Relaxed surfaces of Mo4N2H (R3m)

Miller indices refer to the conventional cell with roughly a = 2.9 Å, c = 30.5 Å. A slab's termination, or an adsorbate's site, needn't be the most stable one. Unless it was free, the lattice is the bulk crystal's, which may come from another functional.

A (0001) slab (2 H, 8 Mo and 4 N atoms), relaxed in PBEsol with the first 7 atoms held:
14
Lattice="2.8621 0 0 -1.431 2.4786 0 0 0 33.6368" pbc="T T F"
N 0 1.652 12.026
Mo 0 0 13.44
N 1.431 0.826 14.879
Mo 0 0 16.22
H 0 1.652 17.417
Mo 1.431 0.826 18.557
Mo 0 1.652 20.788
H 0 0 7.414
Mo 0 1.652 8.442
Mo 0 0 10.666
N 1.431 0.826 22.164
Mo 0 1.652 23.569
N 0 0 25.021
Mo 0 1.652 26.321

A (0001) slab (2 H, 8 Mo and 4 N atoms), relaxed in PBEsol with the first 7 atoms held:
14
Lattice="2.8621 0 0 -1.431 2.4786 0 0 0 33.6928" pbc="T T F"
Mo 1.431 0.826 12.299
N 0 1.652 13.739
Mo 1.431 0.826 15.079
H 0 0 16.276
Mo 0 1.652 17.417
Mo 0 0 19.647
N 0 1.652 21.012
Mo 0 0 7.271
Mo 1.431 0.826 9.517
N 0 0 10.875
Mo 0 0 22.424
N 1.431 0.826 23.845
Mo 0 0 25.172
H 0 1.652 26.262

A (01-12) slab (5 H, 20 Mo and 10 N atoms), relaxed in PBEsol with the first 12 atoms held:
35
Lattice="2.8621 0 0 0 10.2607 0 0 0 26.4046" pbc="T T F"
H 1.431 5.743 11.776
N 0 3.106 12.183
Mo 1.431 9.071 12.319
Mo 1.431 1.552 12.766
Mo 0 6.736 12.775
Mo 1.431 4.296 13.214
N 0 0.024 13.354
H 0 5.344 14.222
N 1.431 2.707 14.629
Mo 0 8.671 14.765
Mo 0 1.153 15.212
Mo 1.431 6.337 15.221
N 0 3.797 7.458
Mo 1.431 9.784 7.515
Mo 1.431 2.38 8.035
Mo 0 7.593 7.976
Mo 1.431 5.058 8.266
N 0 0.796 8.404
H 0 6.074 9.265
N 1.431 3.503 9.765
Mo 0 9.482 9.859
Mo 0 1.942 10.317
Mo 1.431 7.097 10.316
Mo 0 4.696 10.751
N 1.431 0.419 10.914
Mo 0 3.889 15.69
N 1.431 9.881 15.738
H 1.431 4.931 16.649
N 0 2.31 17.158
Mo 1.431 8.288 17.223
Mo 1.431 0.708 17.493
Mo 0 5.915 17.624
N 0 9.562 18.029
Mo 1.431 3.541 18.076
H 0 4.482 19.028

A (10-11) slab (5 H, 20 Mo and 10 N atoms), relaxed in PBEsol with the first 12 atoms held:
35
Lattice="2.8621 0 0 -1.431 10.1604 0 0 0 26.633" pbc="T T F"
H 0 7.009 11.201
N 0 1.636 11.639
Mo 1.431 8.213 11.932
N 1.431 4.548 12.231
Mo 0 5.951 12.945
Mo 0 3.18 13.171
Mo 0 0.411 13.397
H 1.431 7.211 13.671
N 1.431 1.838 14.11
Mo 0 8.415 14.402
N 0 4.749 14.701
Mo 1.431 6.153 15.416
N 1.431 4.144 7.52
Mo 0 5.507 8.078
H 1.431 6.996 8.171
Mo 0 2.858 8.4
Mo 1.431 10.132 8.573
N 1.431 1.424 9.099
Mo 0 8 9.36
N 0 4.408 9.806
Mo 1.431 5.768 10.488
Mo 1.431 2.97 10.699
Mo 1.431 0.205 10.9
Mo 1.431 3.4 15.65
Mo 1.431 0.622 15.86
H 0 7.394 16.083
N 0 2.025 16.522
Mo 1.431 8.607 16.862
N 1.431 4.99 17.243
Mo 0 6.426 17.901
Mo 0 3.531 17.952
Mo 0 0.866 18.317
N 1.431 2.262 18.826
H 1.431 7.169 19.145
Mo 0 8.745 19.17

A (01-15) slab (5 H, 20 Mo and 10 N atoms), relaxed in PBEsol with the first 14 atoms held:
35
Lattice="2.8621 0 0 1.431 10.937 0 0 0 25.2269" pbc="T T F"
Mo 1.431 2.345 10.856
Mo 2.862 4.822 10.974
Mo 1.431 7.199 11.052
N 1.431 0.48 11.88
H 2.862 3.141 12.073
Mo 1.431 9.772 12.101
N 2.862 8.15 12.332
Mo 2.862 1.409 13.151
Mo 1.431 3.885 13.269
Mo 2.862 6.263 13.347
N 1.431 10.48 14.175
H 1.431 2.205 14.368
Mo 2.862 8.836 14.396
N 1.431 7.214 14.627
N 1.431 2.138 7.458
H 2.862 5.031 7.7
Mo 2.862 0.599 7.762
N 2.862 10.044 7.801
Mo 2.862 3.207 8.502
Mo 1.431 5.824 8.743
Mo 2.862 8.186 8.761
N 2.862 1.391 9.642
H 1.431 4.06 9.7
Mo 2.862 10.69 9.824
N 1.431 9.044 10.06
Mo 1.431 0.469 15.472
Mo 2.862 2.987 15.552
Mo 1.431 5.385 15.644
H 2.862 1.328 16.633
Mo 1.431 7.936 16.574
N 2.862 9.544 16.618
N 2.862 6.325 16.922
Mo 2.862 4.366 17.734
Mo 1.431 10.641 17.689
Mo 1.431 2.101 17.841
